Relaxed structures from a DFT study of an adlayer of Me-amd on Al-terminated θ-CuAl2(001)

They can include metastable forms and reference structures, such as a clean host or a free molecule. Learned potentials proposed many of the starting structures, and made any amorphous part.

A slab (Al80C4Cu30H9N2), relaxed in rev-vdW-DF2 with the first 60 atoms held:
125
Lattice="13.5152 0 0 0 13.5152 0 0 0 27.5" pbc="T T F"
Al 2.275 0.068 6
Al 5.474 0.428 6
Al 13.447 2.275 6
Al 3.131 2.635 6
Al 7.681 2.771 6
Al 10.88 3.131 6
Al 5.338 4.978 6
Al 8.537 5.338 6
Al 13.087 5.474 6
Al 2.771 5.834 6
Al 10.744 7.681 6
Al 0.428 8.041 6
Al 4.978 8.177 6
Al 8.177 8.537 6
Al 2.635 10.384 6
Al 5.834 10.744 6
Al 10.384 10.88 6
Al 0.068 11.24 6
Al 8.041 13.087 6
Al 11.24 13.447 6
Cu 0 0 7.218
Cu 9.461 1.352 7.218
Cu 5.406 2.703 7.218
Cu 1.352 4.055 7.218
Cu 10.812 5.406 7.218
Cu 6.758 6.758 7.218
Cu 2.703 8.109 7.218
Cu 12.164 9.461 7.218
Cu 8.109 10.812 7.218
Cu 4.055 12.164 7.218
Al 3.987 0.924 8.435
Al 7.186 1.284 8.435
Al 11.736 1.419 8.435
Al 1.419 1.779 8.435
Al 9.393 3.627 8.435
Al 12.591 3.987 8.435
Al 3.627 4.122 8.435
Al 6.826 4.482 8.435
Al 1.284 6.33 8.435
Al 4.482 6.69 8.435
Al 9.033 6.826 8.435
Al 12.232 7.186 8.435
Al 6.69 9.033 8.435
Al 9.889 9.393 8.435
Al 0.924 9.529 8.435
Al 4.122 9.889 8.435
Al 12.096 11.736 8.435
Al 1.779 12.096 8.435
Al 6.33 12.232 8.435
Al 9.529 12.591 8.435
Cu 0 0 9.653
Cu 9.461 1.352 9.653
Cu 5.406 2.703 9.653
Cu 1.352 4.055 9.653
Cu 10.812 5.406 9.653
Cu 6.758 6.758 9.653
Cu 2.703 8.109 9.653
Cu 12.164 9.461 9.653
Cu 8.109 10.812 9.653
Cu 4.055 12.164 9.653
Al 5.475 0.42 10.831
Al 13.431 2.29 10.791
Al 3.117 2.586 10.783
Al 7.694 2.781 10.819
Al 10.908 3.137 10.793
Al 5.293 4.989 10.833
Al 8.533 5.314 10.814
Al 2.734 5.842 10.834
Al 10.711 7.696 10.751
Al 4.989 8.206 10.801
Al 8.178 8.54 10.834
Al 2.6 10.381 10.786
Al 5.818 10.742 10.817
Al 10.402 10.921 10.796
Al 0.077 11.229 10.796
Al 8.033 13.097 10.828
Al 2.256 0.045 10.869
Al 13.096 5.501 10.885
Al 0.42 8.012 10.886
Al 11.259 13.466 10.872
Cu 9.504 1.355 12.148
Cu 5.404 2.702 12.134
Cu 1.358 4.054 12.058
Cu 10.827 5.4 12.11
Cu 6.75 6.758 12.15
Cu 2.714 8.096 12.064
Cu 12.19 9.463 12.105
Cu 8.101 10.816 12.134
Cu 4.009 12.16 12.146
Cu 0.003 0.002 12.165
Al 3.89 0.957 13.085
Al 7.193 1.237 13.087
Al 11.855 1.732 13.06
Al 1.408 1.822 13.108
Al 9.417 3.626 13.116
Al 3.605 4.121 13.085
Al 6.921 4.446 13.075
Al 4.449 6.644 13.079
Al 9.05 6.883 13.063
Al 11.953 7.284 13.149
Al 6.577 9.074 13.084
Al 9.893 9.39 13.072
Al 4.07 9.881 13.102
Al 12.098 11.719 13.121
Al 1.667 11.782 13.062
Al 6.316 12.283 13.089
Al 9.614 12.559 13.084
Al 12.716 4.271 13.336
Al 0.851 9.229 13.338
Al 1.562 6.235 13.424
N 0.092 5.468 14.649
N 0.846 7.738 14.649
C 13.121 6.891 14.809
H 0.958 3.783 15.573
H 2.557 8.553 15.57
C 0.499 4.74 15.876
C 1.615 8.066 15.874
H 11.442 6.512 16.121
C 12.34 7.15 16.087
H 12.004 8.198 16.122
H 13.146 4.507 16.515
H 1.241 5.284 16.478
H 1.88 7.18 16.469
H 1.067 8.771 16.52
H 12.926 6.954 17.002

A slab (Al80C4Cu30H9N2), relaxed in rev-vdW-DF2 with the first 60 atoms held:
125
Lattice="13.5152 0 0 0 13.5152 0 0 0 27.5" pbc="T T F"
Al 2.275 0.068 6
Al 5.474 0.428 6
Al 13.447 2.275 6
Al 3.131 2.635 6
Al 7.681 2.771 6
Al 10.88 3.131 6
Al 5.338 4.978 6
Al 8.537 5.338 6
Al 13.087 5.474 6
Al 2.771 5.834 6
Al 10.744 7.681 6
Al 0.428 8.041 6
Al 4.978 8.177 6
Al 8.177 8.537 6
Al 2.635 10.384 6
Al 5.834 10.744 6
Al 10.384 10.88 6
Al 0.068 11.24 6
Al 8.041 13.087 6
Al 11.24 13.447 6
Cu 0 0 7.218
Cu 9.461 1.352 7.218
Cu 5.406 2.703 7.218
Cu 1.352 4.055 7.218
Cu 10.812 5.406 7.218
Cu 6.758 6.758 7.218
Cu 2.703 8.109 7.218
Cu 12.164 9.461 7.218
Cu 8.109 10.812 7.218
Cu 4.055 12.164 7.218
Al 3.987 0.924 8.435
Al 7.186 1.284 8.435
Al 11.736 1.419 8.435
Al 1.419 1.779 8.435
Al 9.393 3.627 8.435
Al 12.591 3.987 8.435
Al 3.627 4.122 8.435
Al 6.826 4.482 8.435
Al 1.284 6.33 8.435
Al 4.482 6.69 8.435
Al 9.033 6.826 8.435
Al 12.232 7.186 8.435
Al 6.69 9.033 8.435
Al 9.889 9.393 8.435
Al 0.924 9.529 8.435
Al 4.122 9.889 8.435
Al 12.096 11.736 8.435
Al 1.779 12.096 8.435
Al 6.33 12.232 8.435
Al 9.529 12.591 8.435
Cu 0 0 9.653
Cu 9.461 1.352 9.653
Cu 5.406 2.703 9.653
Cu 1.352 4.055 9.653
Cu 10.812 5.406 9.653
Cu 6.758 6.758 9.653
Cu 2.703 8.109 9.653
Cu 12.164 9.461 9.653
Cu 8.109 10.812 9.653
Cu 4.055 12.164 9.653
Al 2.278 0.098 10.79
Al 5.489 0.424 10.809
Al 13.424 2.288 10.799
Al 3.126 2.646 10.841
Al 7.672 2.791 10.817
Al 10.893 3.134 10.822
Al 5.288 4.984 10.772
Al 8.532 5.318 10.806
Al 13.112 5.481 10.78
Al 2.76 5.819 10.85
Al 0.434 8.002 10.777
Al 4.975 8.177 10.815
Al 8.216 8.527 10.796
Al 2.622 10.377 10.811
Al 5.824 10.712 10.804
Al 10.394 10.886 10.807
Al 0.087 11.223 10.807
Al 8.023 13.098 10.81
Al 11.227 13.428 10.813
Al 10.764 7.671 10.857
Cu 9.459 1.365 12.133
Cu 5.357 2.713 12.15
Cu 1.374 4.045 12.114
Cu 10.83 5.414 12.134
Cu 6.775 6.763 12.103
Cu 2.686 8.053 12.148
Cu 12.182 9.414 12.138
Cu 8.109 10.812 12.116
Cu 4.053 12.138 12.119
Cu 13.489 13.497 12.115
Al 3.877 0.905 13.024
Al 4.493 6.54 12.995
Al 12.551 7.065 13.01
Al 7.165 1.249 13.079
Al 11.762 1.508 13.064
Al 1.394 1.752 13.083
Al 9.304 3.671 13.069
Al 12.623 3.995 13.104
Al 6.797 4.493 13.092
Al 9.047 6.869 13.081
Al 6.654 9.044 13.07
Al 9.878 9.356 13.085
Al 0.955 9.564 13.058
Al 4.156 9.846 13.082
Al 12.047 11.71 13.075
Al 1.764 12.062 13.075
Al 6.342 12.276 13.07
Al 9.573 12.579 13.075
Al 3.573 4.026 13.33
Al 1.553 6.142 13.428
H 4.77 2.49 15.33
N 3.303 3.982 15.255
N 1.945 5.891 15.32
H 1.122 7.808 15.511
C 2.582 4.882 15.938
C 4.057 2.976 16.011
C 1.375 6.955 16.158
H 3.404 2.187 16.423
H 0.442 6.645 16.66
H 4.641 3.423 16.832
H 2.09 7.315 16.913
C 2.507 4.771 17.441
H 2.529 3.723 17.759
H 1.593 5.228 17.832
H 3.365 5.277 17.915

A slab (Al80C8Cu30H18N4), relaxed in rev-vdW-DF2 with the first 60 atoms held:
140
Lattice="13.5152 0 0 0 13.5152 0 0 0 27.5" pbc="T T F"
Al 2.275 0.068 6
Al 5.474 0.428 6
Al 13.447 2.275 6
Al 3.131 2.635 6
Al 7.681 2.771 6
Al 10.88 3.131 6
Al 5.338 4.978 6
Al 8.537 5.338 6
Al 13.087 5.474 6
Al 2.771 5.834 6
Al 10.744 7.681 6
Al 0.428 8.041 6
Al 4.978 8.177 6
Al 8.177 8.537 6
Al 2.635 10.384 6
Al 5.834 10.744 6
Al 10.384 10.88 6
Al 0.068 11.24 6
Al 8.041 13.087 6
Al 11.24 13.447 6
Cu 0 0 7.218
Cu 9.461 1.352 7.218
Cu 5.406 2.703 7.218
Cu 1.352 4.055 7.218
Cu 10.812 5.406 7.218
Cu 6.758 6.758 7.218
Cu 2.703 8.109 7.218
Cu 12.164 9.461 7.218
Cu 8.109 10.812 7.218
Cu 4.055 12.164 7.218
Al 3.987 0.924 8.435
Al 7.186 1.284 8.435
Al 11.736 1.419 8.435
Al 1.419 1.779 8.435
Al 9.393 3.627 8.435
Al 12.591 3.987 8.435
Al 3.627 4.122 8.435
Al 6.826 4.482 8.435
Al 1.284 6.33 8.435
Al 4.482 6.69 8.435
Al 9.033 6.826 8.435
Al 12.232 7.186 8.435
Al 6.69 9.033 8.435
Al 9.889 9.393 8.435
Al 0.924 9.529 8.435
Al 4.122 9.889 8.435
Al 12.096 11.736 8.435
Al 1.779 12.096 8.435
Al 6.33 12.232 8.435
Al 9.529 12.591 8.435
Cu 0 0 9.653
Cu 9.461 1.352 9.653
Cu 5.406 2.703 9.653
Cu 1.352 4.055 9.653
Cu 10.812 5.406 9.653
Cu 6.758 6.758 9.653
Cu 2.703 8.109 9.653
Cu 12.164 9.461 9.653
Cu 8.109 10.812 9.653
Cu 4.055 12.164 9.653
Al 10.719 7.706 10.735
Al 5.493 0.417 10.828
Al 13.43 2.28 10.797
Al 3.116 2.583 10.784
Al 7.699 2.801 10.806
Al 10.914 3.145 10.794
Al 5.306 4.99 10.835
Al 2.738 5.836 10.831
Al 4.996 8.207 10.8
Al 8.196 8.551 10.791
Al 2.588 10.382 10.764
Al 5.833 10.745 10.819
Al 10.402 10.885 10.833
Al 0.048 11.237 10.826
Al 8.055 13.085 10.832
Al 11.257 13.432 10.828
Al 2.253 0.039 10.867
Al 8.546 5.351 10.858
Al 13.093 5.5 10.885
Al 0.417 8.01 10.886
Cu 9.51 1.374 12.129
Cu 5.406 2.701 12.132
Cu 1.352 4.045 12.06
Cu 10.813 5.431 12.115
Cu 2.719 8.087 12.061
Cu 12.192 9.481 12.113
Cu 4.04 12.159 12.141
Cu 6.781 6.77 12.164
Cu 8.164 10.789 12.16
Cu 13.498 13.472 12.192
Al 9.116 7.153 13.003
Al 1.718 11.755 13.018
Al 9.717 12.589 12.998
Al 3.887 0.953 13.074
Al 7.201 1.243 13.077
Al 11.852 1.707 13.059
Al 1.398 1.808 13.104
Al 9.43 3.636 13.118
Al 3.607 4.127 13.078
Al 6.927 4.443 13.077
Al 4.467 6.645 13.076
Al 6.59 9.087 13.064
Al 4.071 9.876 13.094
Al 6.356 12.273 13.087
Al 11.921 7.316 13.168
Al 12.691 4.274 13.326
Al 0.863 9.216 13.322
Al 1.549 6.238 13.407
Al 10.086 9.694 13.434
Al 12.236 11.65 13.356
N 0.083 5.47 14.634
N 0.831 7.743 14.653
C 13.11 6.89 14.809
N 10.299 10.097 15.338
N 12.233 11.417 15.293
H 0.257 12.835 15.351
H 0.977 3.792 15.538
H 8.382 9.261 15.475
H 2.53 8.575 15.578
C 0.508 4.739 15.852
C 1.593 8.076 15.878
C 11.286 10.753 15.97
H 11.441 6.485 16.123
C 12.338 7.125 16.099
H 12.002 8.172 16.147
C 9.197 9.563 16.149
C 13.221 12.192 16.052
H 13.163 4.49 16.497
H 1.248 5.289 16.453
H 1.867 7.195 16.476
H 1.035 8.776 16.526
H 0.446 11.546 16.557
H 9.491 8.665 16.721
H 8.79 10.316 16.842
H 12.75 12.848 16.802
H 12.928 6.914 17.008
C 11.316 10.768 17.48
H 10.827 9.884 17.902
H 12.346 10.801 17.854
H 10.795 11.658 17.869

A slab (Al80C8Cu30H18N4), relaxed in rev-vdW-DF2 with the first 60 atoms held:
140
Lattice="13.5152 0 0 0 13.5152 0 0 0 27.5" pbc="T T F"
Al 2.275 0.068 6
Al 5.474 0.428 6
Al 13.447 2.275 6
Al 3.131 2.635 6
Al 7.681 2.771 6
Al 10.88 3.131 6
Al 5.338 4.978 6
Al 8.537 5.338 6
Al 13.087 5.474 6
Al 2.771 5.834 6
Al 10.744 7.681 6
Al 0.428 8.041 6
Al 4.978 8.177 6
Al 8.177 8.537 6
Al 2.635 10.384 6
Al 5.834 10.744 6
Al 10.384 10.88 6
Al 0.068 11.24 6
Al 8.041 13.087 6
Al 11.24 13.447 6
Cu 0 0 7.218
Cu 9.461 1.352 7.218
Cu 5.406 2.703 7.218
Cu 1.352 4.055 7.218
Cu 10.812 5.406 7.218
Cu 6.758 6.758 7.218
Cu 2.703 8.109 7.218
Cu 12.164 9.461 7.218
Cu 8.109 10.812 7.218
Cu 4.055 12.164 7.218
Al 3.987 0.924 8.435
Al 7.186 1.284 8.435
Al 11.736 1.419 8.435
Al 1.419 1.779 8.435
Al 9.393 3.627 8.435
Al 12.591 3.987 8.435
Al 3.627 4.122 8.435
Al 6.826 4.482 8.435
Al 1.284 6.33 8.435
Al 4.482 6.69 8.435
Al 9.033 6.826 8.435
Al 12.232 7.186 8.435
Al 6.69 9.033 8.435
Al 9.889 9.393 8.435
Al 0.924 9.529 8.435
Al 4.122 9.889 8.435
Al 12.096 11.736 8.435
Al 1.779 12.096 8.435
Al 6.33 12.232 8.435
Al 9.529 12.591 8.435
Cu 0 0 9.653
Cu 9.461 1.352 9.653
Cu 5.406 2.703 9.653
Cu 1.352 4.055 9.653
Cu 10.812 5.406 9.653
Cu 6.758 6.758 9.653
Cu 2.703 8.109 9.653
Cu 12.164 9.461 9.653
Cu 8.109 10.812 9.653
Cu 4.055 12.164 9.653
Al 0.425 8.005 10.749
Al 4.981 8.213 10.749
Al 2.275 0.063 10.843
Al 5.533 0.413 10.785
Al 13.388 2.29 10.785
Al 3.131 2.641 10.843
Al 7.678 2.791 10.8
Al 8.514 5.341 10.82
Al 13.094 5.476 10.804
Al 5.827 10.743 10.804
Al 10.408 10.878 10.82
Al 11.243 13.428 10.8
Al 10.837 3.138 10.883
Al 5.316 4.991 10.894
Al 2.8 5.821 10.887
Al 10.737 7.673 10.852
Al 8.184 8.546 10.852
Al 2.606 10.398 10.887
Al 0.09 11.227 10.894
Al 8.084 13.081 10.883
Cu 0.009 0.008 12.079
Cu 5.396 2.696 12.08
Cu 1.335 4.045 12.084
Cu 6.74 6.798 12.125
Cu 2.703 8.109 12.088
Cu 12.181 9.42 12.126
Cu 4.07 12.174 12.084
Cu 9.461 1.352 12.169
Cu 10.789 5.391 12.17
Cu 8.133 10.828 12.17
Al 12.468 7.032 13.041
Al 6.453 9.186 13.041
Al 3.973 0.931 13.087
Al 7.157 1.279 13.105
Al 11.764 1.424 13.105
Al 1.432 1.772 13.086
Al 9.053 3.715 13.071
Al 12.587 3.93 13.109
Al 9.022 6.872 13.121
Al 9.899 9.346 13.121
Al 6.334 12.288 13.109
Al 9.868 12.504 13.071
Al 4.592 7.108 13.228
Al 0.815 9.111 13.228
Al 6.528 4.616 13.336
Al 1.566 6.237 13.318
Al 3.839 9.982 13.318
Al 12.393 11.604 13.337
Al 3.552 3.932 13.381
Al 1.853 12.287 13.38
N 5.033 4.628 14.643
N 2.766 5.38 14.646
N 2.64 10.841 14.646
N 0.372 11.591 14.644
C 4.185 5.865 14.832
C 1.221 10.354 14.832
H 5.839 2.893 15.525
H 1.078 4.484 15.533
H 4.317 11.756 15.533
H 13.07 13.321 15.526
C 5.349 3.827 15.85
C 0.059 12.395 15.85
C 2.026 4.946 15.856
C 3.379 11.272 15.855
C 4.435 6.6 16.142
C 0.974 9.62 16.143
H 5.484 6.931 16.195
H 3.801 7.5 16.198
H 1.613 8.725 16.201
H 13.442 9.281 16.196
H 4.458 3.545 16.43
H 0.952 12.69 16.42
H 2.568 4.2 16.455
H 6.049 4.357 16.517
H 1.775 5.801 16.508
H 3.649 10.413 16.495
H 12.887 11.859 16.526
H 2.827 11.999 16.468
H 4.227 5.987 17.036
H 1.175 10.235 17.037

A slab (Al80C8Cu30H18N4), relaxed in rev-vdW-DF2 with the first 60 atoms held:
140
Lattice="13.5152 0 0 0 13.5152 0 0 0 27.5" pbc="T T F"
Al 2.275 0.068 6
Al 5.474 0.428 6
Al 13.447 2.275 6
Al 3.131 2.635 6
Al 7.681 2.771 6
Al 10.88 3.131 6
Al 5.338 4.978 6
Al 8.537 5.338 6
Al 13.087 5.474 6
Al 2.771 5.834 6
Al 10.744 7.681 6
Al 0.428 8.041 6
Al 4.978 8.177 6
Al 8.177 8.537 6
Al 2.635 10.384 6
Al 5.834 10.744 6
Al 10.384 10.88 6
Al 0.068 11.24 6
Al 8.041 13.087 6
Al 11.24 13.447 6
Cu 0 0 7.218
Cu 9.461 1.352 7.218
Cu 5.406 2.703 7.218
Cu 1.352 4.055 7.218
Cu 10.812 5.406 7.218
Cu 6.758 6.758 7.218
Cu 2.703 8.109 7.218
Cu 12.164 9.461 7.218
Cu 8.109 10.812 7.218
Cu 4.055 12.164 7.218
Al 3.987 0.924 8.435
Al 7.186 1.284 8.435
Al 11.736 1.419 8.435
Al 1.419 1.779 8.435
Al 9.393 3.627 8.435
Al 12.591 3.987 8.435
Al 3.627 4.122 8.435
Al 6.826 4.482 8.435
Al 1.284 6.33 8.435
Al 4.482 6.69 8.435
Al 9.033 6.826 8.435
Al 12.232 7.186 8.435
Al 6.69 9.033 8.435
Al 9.889 9.393 8.435
Al 0.924 9.529 8.435
Al 4.122 9.889 8.435
Al 12.096 11.736 8.435
Al 1.779 12.096 8.435
Al 6.33 12.232 8.435
Al 9.529 12.591 8.435
Cu 0 0 9.653
Cu 9.461 1.352 9.653
Cu 5.406 2.703 9.653
Cu 1.352 4.055 9.653
Cu 10.812 5.406 9.653
Cu 6.758 6.758 9.653
Cu 2.703 8.109 9.653
Cu 12.164 9.461 9.653
Cu 8.109 10.812 9.653
Cu 4.055 12.164 9.653
Al 5.48 0.429 10.812
Al 13.425 2.287 10.802
Al 3.126 2.624 10.809
Al 7.679 2.807 10.779
Al 5.34 5 10.822
Al 8.512 5.33 10.783
Al 13.113 5.524 10.764
Al 2.799 5.84 10.79
Al 10.747 7.682 10.817
Al 4.977 8.159 10.847
Al 8.211 8.527 10.8
Al 2.613 10.369 10.776
Al 5.822 10.71 10.784
Al 10.403 10.896 10.809
Al 0.094 11.214 10.775
Al 8.023 13.1 10.807
Al 11.238 13.442 10.813
Al 2.27 0.069 10.856
Al 10.875 3.136 10.853
Al 0.463 8.045 10.857
Cu 9.458 1.393 12.14
Cu 5.431 2.748 12.139
Cu 1.356 4.101 12.125
Cu 10.784 5.386 12.12
Cu 6.75 6.773 12.113
Cu 12.22 9.438 12.15
Cu 8.137 10.827 12.115
Cu 4.022 12.184 12.129
Cu 0.023 13.485 12.136
Cu 2.75 8.066 12.161
Al 3.672 4.302 12.948
Al 7.16 1.226 13.044
Al 9.089 3.734 13.012
Al 12.364 7.077 12.972
Al 6.675 9.084 13.045
Al 4.178 9.912 13.026
Al 12.047 11.733 13.049
Al 1.676 11.752 13.007
Al 3.939 0.976 13.079
Al 11.782 1.481 13.074
Al 1.443 1.786 13.084
Al 12.6 3.988 13.075
Al 9.025 6.844 13.089
Al 9.897 9.329 13.069
Al 6.319 12.248 13.072
Al 9.577 12.61 13.074
Al 1.438 6.291 13.324
Al 6.571 4.658 13.399
Al 4.588 6.815 13.362
Al 0.909 9.175 13.434
H 1.915 4.397 15.29
N 6.166 4.871 15.299
N 1.5 6.448 15.269
N 4.958 6.878 15.284
N 0.795 8.683 15.329
H 3.696 8.54 15.44
H 6.73 2.861 15.451
H 13.383 10.557 15.475
C 5.647 5.931 15.938
C 1.788 5.217 16.012
C 1.123 7.538 15.952
C 6.634 3.739 16.108
C 4.42 7.995 16.061
C 0.24 9.769 16.147
H 5.205 8.715 16.355
H 7.627 3.916 16.557
H 2.726 5.291 16.591
H 0.968 4.932 16.692
H 12.908 9.434 16.767
H 1 10.238 16.797
H 5.918 3.475 16.902
H 3.894 7.658 16.969
C 5.839 6.064 17.431
C 1.018 7.475 17.457
H 6.035 7.109 17.702
H 6.677 5.457 17.785
H 13.498 7.237 17.755
H 1.669 6.705 17.881
H 1.276 8.436 17.916
H 4.937 5.748 17.983

A slab (Al80C8Cu30H18N4), relaxed in rev-vdW-DF2 with the first 60 atoms held:
140
Lattice="13.5152 0 0 0 13.5152 0 0 0 27.5" pbc="T T F"
Al 2.275 0.068 6
Al 5.474 0.428 6
Al 13.447 2.275 6
Al 3.131 2.635 6
Al 7.681 2.771 6
Al 10.88 3.131 6
Al 5.338 4.978 6
Al 8.537 5.338 6
Al 13.087 5.474 6
Al 2.771 5.834 6
Al 10.744 7.681 6
Al 0.428 8.041 6
Al 4.978 8.177 6
Al 8.177 8.537 6
Al 2.635 10.384 6
Al 5.834 10.744 6
Al 10.384 10.88 6
Al 0.068 11.24 6
Al 8.041 13.087 6
Al 11.24 13.447 6
Cu 0 0 7.218
Cu 9.461 1.352 7.218
Cu 5.406 2.703 7.218
Cu 1.352 4.055 7.218
Cu 10.812 5.406 7.218
Cu 6.758 6.758 7.218
Cu 2.703 8.109 7.218
Cu 12.164 9.461 7.218
Cu 8.109 10.812 7.218
Cu 4.055 12.164 7.218
Al 3.987 0.924 8.435
Al 7.186 1.284 8.435
Al 11.736 1.419 8.435
Al 1.419 1.779 8.435
Al 9.393 3.627 8.435
Al 12.591 3.987 8.435
Al 3.627 4.122 8.435
Al 6.826 4.482 8.435
Al 1.284 6.33 8.435
Al 4.482 6.69 8.435
Al 9.033 6.826 8.435
Al 12.232 7.186 8.435
Al 6.69 9.033 8.435
Al 9.889 9.393 8.435
Al 0.924 9.529 8.435
Al 4.122 9.889 8.435
Al 12.096 11.736 8.435
Al 1.779 12.096 8.435
Al 6.33 12.232 8.435
Al 9.529 12.591 8.435
Cu 0 0 9.653
Cu 9.461 1.352 9.653
Cu 5.406 2.703 9.653
Cu 1.352 4.055 9.653
Cu 10.812 5.406 9.653
Cu 6.758 6.758 9.653
Cu 2.703 8.109 9.653
Cu 12.164 9.461 9.653
Cu 8.109 10.812 9.653
Cu 4.055 12.164 9.653
Al 2.258 0.074 10.814
Al 3.1 2.612 10.767
Al 7.687 2.787 10.808
Al 10.946 3.12 10.766
Al 5.309 4.988 10.793
Al 8.547 5.319 10.815
Al 13.111 5.49 10.794
Al 2.76 5.843 10.843
Al 10.76 7.683 10.819
Al 0.447 8.033 10.82
Al 4.986 8.203 10.802
Al 8.215 8.529 10.813
Al 2.611 10.381 10.782
Al 5.818 10.741 10.808
Al 10.401 10.898 10.806
Al 0.09 11.226 10.774
Al 8.001 13.091 10.799
Al 11.246 13.436 10.809
Al 5.443 0.427 10.863
Al 13.479 2.291 10.856
Cu 9.452 1.342 12.108
Cu 5.399 2.675 12.124
Cu 10.86 5.378 12.137
Cu 6.791 6.759 12.12
Cu 2.716 8.099 12.116
Cu 12.229 9.461 12.144
Cu 8.11 10.803 12.121
Cu 4.003 12.204 12.149
Cu 0.039 0.028 12.159
Cu 1.345 4.117 12.156
Al 3.64 1.054 13.017
Al 11.748 1.577 12.967
Al 3.665 4.147 13.026
Al 4.519 6.635 13.048
Al 12.418 7.116 12.952
Al 1.666 11.798 12.999
Al 7.172 1.214 13.074
Al 9.395 3.621 13.074
Al 6.885 4.451 13.063
Al 9.085 6.88 13.066
Al 6.603 9.059 13.055
Al 9.916 9.368 13.081
Al 4.11 9.913 13.091
Al 12.07 11.757 13.054
Al 6.316 12.248 13.089
Al 9.575 12.568 13.066
Al 12.662 4.122 13.328
Al 1.131 1.983 13.432
Al 1.456 6.332 13.363
Al 0.915 9.217 13.409
N 0.647 2.155 15.322
N 12.821 4.074 15.275
H 11.464 5.665 15.303
N 1.724 6.581 15.285
N 0.89 8.772 15.314
H 1.54 0.262 15.427
H 2.246 4.56 15.432
H 13.211 10.482 15.493
C 1.413 7.708 15.944
C 13.446 3.1 15.953
C 12.022 5.049 16.022
C 1.146 1.024 16.116
C 2.268 5.462 16.058
C 0.325 9.849 16.137
H 3.319 5.631 16.353
H 12.652 5.733 16.619
H 1.102 10.502 16.574
H 0.349 0.552 16.713
H 11.284 4.571 16.687
H 1.975 1.313 16.785
H 13.198 9.46 16.942
H 1.675 5.253 16.964
C 1.655 7.773 17.434
C 13.308 3.03 17.455
H 12.461 2.377 17.728
H 2.587 7.258 17.697
H 1.728 8.807 17.785
H 0.693 2.612 17.92
H 13.119 4.014 17.893
H 0.841 7.284 17.995

A slab (Al80C12Cu30H27N6), relaxed in rev-vdW-DF2 with the first 60 atoms held:
155
Lattice="13.5152 0 0 0 13.5152 0 0 0 27.5" pbc="T T F"
Al 2.275 0.068 6
Al 5.474 0.428 6
Al 13.447 2.275 6
Al 3.131 2.635 6
Al 7.681 2.771 6
Al 10.88 3.131 6
Al 5.338 4.978 6
Al 8.537 5.338 6
Al 13.087 5.474 6
Al 2.771 5.834 6
Al 10.744 7.681 6
Al 0.428 8.041 6
Al 4.978 8.177 6
Al 8.177 8.537 6
Al 2.635 10.384 6
Al 5.834 10.744 6
Al 10.384 10.88 6
Al 0.068 11.24 6
Al 8.041 13.087 6
Al 11.24 13.447 6
Cu 0 0 7.218
Cu 9.461 1.352 7.218
Cu 5.406 2.703 7.218
Cu 1.352 4.055 7.218
Cu 10.812 5.406 7.218
Cu 6.758 6.758 7.218
Cu 2.703 8.109 7.218
Cu 12.164 9.461 7.218
Cu 8.109 10.812 7.218
Cu 4.055 12.164 7.218
Al 3.987 0.924 8.435
Al 7.186 1.284 8.435
Al 11.736 1.419 8.435
Al 1.419 1.779 8.435
Al 9.393 3.627 8.435
Al 12.591 3.987 8.435
Al 3.627 4.122 8.435
Al 6.826 4.482 8.435
Al 1.284 6.33 8.435
Al 4.482 6.69 8.435
Al 9.033 6.826 8.435
Al 12.232 7.186 8.435
Al 6.69 9.033 8.435
Al 9.889 9.393 8.435
Al 0.924 9.529 8.435
Al 4.122 9.889 8.435
Al 12.096 11.736 8.435
Al 1.779 12.096 8.435
Al 6.33 12.232 8.435
Al 9.529 12.591 8.435
Cu 0 0 9.653
Cu 9.461 1.352 9.653
Cu 5.406 2.703 9.653
Cu 1.352 4.055 9.653
Cu 10.812 5.406 9.653
Cu 6.758 6.758 9.653
Cu 2.703 8.109 9.653
Cu 12.164 9.461 9.653
Cu 8.109 10.812 9.653
Cu 4.055 12.164 9.653
Al 2.261 0.096 10.812
Al 13.462 2.292 10.84
Al 3.111 2.644 10.785
Al 7.668 2.811 10.787
Al 10.916 3.136 10.819
Al 5.333 4.999 10.826
Al 8.524 5.328 10.787
Al 13.107 5.493 10.783
Al 2.789 5.842 10.805
Al 10.761 7.674 10.827
Al 0.462 8.033 10.834
Al 4.982 8.162 10.847
Al 8.222 8.524 10.798
Al 2.61 10.378 10.778
Al 5.822 10.724 10.78
Al 10.407 10.901 10.809
Al 0.091 11.223 10.774
Al 7.995 13.107 10.796
Al 11.242 13.447 10.798
Al 5.43 0.453 10.876
Cu 0.044 0.018 12.149
Cu 9.435 1.395 12.119
Cu 10.836 5.367 12.142
Cu 6.763 6.77 12.108
Cu 8.143 10.831 12.11
Cu 3.999 12.235 12.148
Cu 5.4 2.735 12.153
Cu 1.336 4.116 12.15
Cu 2.765 8.082 12.164
Cu 12.228 9.451 12.152
Al 12.431 7.089 12.944
Al 3.628 1.09 13.029
Al 11.746 1.549 12.964
Al 9.122 3.73 13.009
Al 3.664 4.295 12.966
Al 6.675 9.092 13.028
Al 4.186 9.948 13.014
Al 1.664 11.776 12.998
Al 12.061 11.761 13.044
Al 7.152 1.232 13.058
Al 9.04 6.832 13.084
Al 9.901 9.323 13.064
Al 6.321 12.246 13.077
Al 9.578 12.616 13.063
Al 12.648 4.105 13.307
Al 1.102 1.976 13.433
Al 6.584 4.643 13.384
Al 1.5 6.31 13.374
Al 4.603 6.807 13.356
Al 0.916 9.19 13.421
N 0.594 2.125 15.325
N 12.728 4.014 15.262
N 6.235 4.91 15.294
H 11.358 5.594 15.263
N 1.633 6.529 15.321
N 5.044 6.927 15.267
N 0.81 8.724 15.329
H 1.565 0.272 15.427
H 2.204 4.518 15.416
H 3.786 8.59 15.436
H 13.235 10.509 15.443
H 6.782 2.901 15.501
C 13.339 3.034 15.944
C 5.766 6.002 15.917
C 11.871 4.95 15.992
C 1.235 7.628 15.979
C 4.549 8.071 16.033
C 1.097 0.994 16.113
C 6.741 3.81 16.122
C 2.092 5.375 16.096
C 0.201 9.795 16.127
H 5.345 8.806 16.25
H 7.765 3.991 16.495
H 11.093 4.439 16.585
H 3.077 5.553 16.562
H 0.291 0.468 16.651
H 12.452 5.61 16.663
H 0.946 10.362 16.714
H 1.874 1.299 16.837
H 12.937 9.415 16.808
H 1.376 5.083 16.881
H 6.077 3.595 16.974
H 4.082 7.766 16.985
C 13.118 2.908 17.432
C 6.06 6.202 17.387
C 1.232 7.643 17.491
H 12.286 2.211 17.631
H 6.273 7.259 17.594
H 6.924 5.612 17.706
H 0.49 2.51 17.937
H 12.86 3.867 17.891
H 1.925 6.909 17.912
H 0.225 7.414 17.879
H 1.507 8.633 17.873
H 5.202 5.912 18.017
